Relaxed structures from a DFT study of S on N's site next to interstitial H in GaN (P63mc)

They can include metastable forms, forms that only their symmetry keeps from distorting, and reference structures, such as a clean host or a free molecule. Many lattices were held, and may come from another functional. Learned potentials proposed many of the starting structures, and made any amorphous part.

A supercell with the defect (78 Ga, 1 H, 77 N and 1 S atoms), relaxed in r2SCAN:
157
Lattice="11.1438 -2.7574 5.1846 -1.592 -8.2721 10.3692 6.3679 -5.5148 -10.3692" pbc="T T T"
N 7.958 -6.434 -8.41
Ga 6.359 -7.356 -7.788
N 6.361 -7.356 -5.837
N 9.565 -7.357 -5.841
N 12.739 -7.351 -5.811
N 4.761 -4.6 -5.838
Ga 6.368 -9.193 -5.183
Ga 9.554 -9.186 -5.179
Ga 7.962 -6.459 -5.24
Ga 4.776 -6.435 -5.189
Ga 11.145 -6.433 -5.192
N 7.965 -6.461 -3.285
N 6.342 -3.66 -3.283
N 6.375 -9.18 -3.229
N 9.551 -9.198 -3.229
N 12.738 -9.194 -3.225
N 15.912 -9.196 -3.237
N 4.784 -6.431 -3.231
N 11.138 -6.447 -3.248
N 3.189 -3.683 -3.232
Ga 7.97 -4.588 -2.893
Ga 4.776 -10.077 -2.574
Ga 7.955 -10.115 -2.595
Ga 11.147 -10.113 -2.593
Ga 14.329 -10.118 -2.589
Ga 6.373 -7.351 -2.603
Ga 9.554 -7.361 -2.601
Ga 12.733 -7.354 -2.59
Ga 15.906 -7.358 -2.604
Ga 4.774 -4.596 -2.603
N 11.214 -4.666 -0.701
N 6.361 -12.867 -0.632
N 4.759 -10.111 -0.622
N 7.954 -10.114 -0.638
N 11.161 -10.125 -0.643
N 14.336 -10.119 -0.637
N 6.346 -7.388 -0.642
N 9.57 -7.411 -0.644
N 12.742 -7.37 -0.639
N 3.187 -7.348 -0.644
N 4.729 -4.596 -0.643
S 8.029 -4.554 -0.633
N 3.185 -1.842 -0.616
Ga 4.768 -11.952 0.004
Ga 11.151 -11.954 -0.004
Ga 14.339 -11.961 -0.001
Ga 7.946 -11.947 -0.001
Ga 6.347 -9.226 0.004
Ga 9.574 -9.24 -0.001
Ga 12.748 -9.199 -0.001
Ga 4.771 -6.435 0.009
Ga 11.15 -6.448 -0.007
Ga 14.319 -6.423 -0.003
Ga 3.136 -3.679 0.006
Ga 1.588 -0.916 0.004
Ga 7.964 -6.676 0.091
Ga 6.154 -3.551 0.092
N 11.148 -11.949 1.946
N 9.558 -9.195 1.948
N 1.606 -6.422 1.932
N 11.139 -6.429 1.949
N 9.554 -14.702 1.953
N 4.77 -11.95 1.958
N 7.958 -11.946 1.954
N 14.326 -11.935 1.953
N 3.174 -9.187 1.953
N 6.361 -9.195 1.952
N 12.737 -9.187 1.951
N 7.951 -6.473 1.997
N 4.777 -6.433 1.959
N 3.175 -3.68 1.955
N 6.329 -3.664 1.999
N 9.528 -3.69 2.057
Ga 6.364 -12.867 2.587
Ga 9.557 -12.863 2.579
Ga 12.742 -12.867 2.586
Ga 4.763 -10.108 2.583
Ga 7.961 -10.103 2.58
Ga 11.151 -10.114 2.588
Ga 14.327 -10.103 2.588
Ga 3.177 -7.352 2.594
Ga 6.345 -7.37 2.622
Ga 9.57 -7.362 2.614
Ga 12.733 -7.348 2.583
Ga 1.584 -4.596 2.599
Ga 4.748 -4.604 2.625
Ga 7.939 -4.607 2.599
Ga 11.163 -4.594 2.623
Ga 3.186 -1.839 2.581
Ga 6.372 -1.816 2.618
N 6.368 -12.864 4.547
N 9.567 -12.872 4.524
N 12.739 -12.867 4.538
N 4.775 -10.098 4.529
N 7.963 -10.093 4.524
N 11.147 -10.11 4.536
N 12.713 -7.353 4.534
N 3.204 -7.348 4.544
N 1.603 -4.577 4.548
N 14.318 -15.622 4.572
N 1.6 -10.1 4.555
N 6.366 -7.355 4.56
N 9.551 -7.353 4.554
N 4.774 -4.598 4.565
N 7.944 -4.607 4.554
N 11.144 -4.601 4.571
Ga 4.748 -11.934 5.131
Ga 7.988 -11.931 5.123
Ga 12.732 -14.697 5.197
Ga 11.152 -11.948 5.175
Ga 14.318 -11.941 5.189
Ga 3.183 -9.184 5.186
Ga 6.365 -9.194 5.178
Ga 9.558 -9.19 5.182
Ga 12.736 -9.187 5.174
Ga 1.618 -6.417 5.174
Ga 4.781 -6.437 5.199
Ga 7.958 -6.44 5.196
Ga 11.135 -6.438 5.198
Ga 6.367 -3.677 5.196
Ga 9.54 -3.683 5.178
N 12.727 -14.698 7.145
N 7.995 -11.929 7.066
N 11.149 -11.945 7.118
N 3.194 -9.188 7.14
N 6.362 -9.192 7.121
N 9.559 -9.19 7.122
N 1.589 -6.434 7.132
N 4.777 -6.436 7.146
N 7.961 -6.442 7.146
N 11.139 -6.439 7.144
Ga 9.562 -12.877 7.751
Ga 12.726 -12.86 7.792
Ga 1.62 -10.123 7.797
Ga 4.779 -10.103 7.768
Ga 7.961 -10.099 7.753
Ga 11.159 -10.103 7.754
Ga -0.008 -7.356 7.776
Ga 6.369 -7.358 7.781
Ga 9.552 -7.364 7.793
Ga 3.179 -7.349 7.774
N 4.739 -10.065 9.727
N 11.218 -10.07 9.675
N 7.938 -10.02 9.67
N 9.565 -7.356 9.741
N 3.174 -7.33 9.728
N 6.366 -7.347 9.731
Ga 11.141 -11.906 10.393
Ga 6.364 -9.184 10.365
Ga 9.589 -9.218 10.396
Ga 3.157 -9.15 10.374
Ga 8.354 -11.724 10.527
H 9.653 -10.974 11.123
N 6.372 -9.195 12.322
N 11.197 -11.976 12.375
N 9.555 -9.13 12.375
Ga 7.972 -10.094 12.994
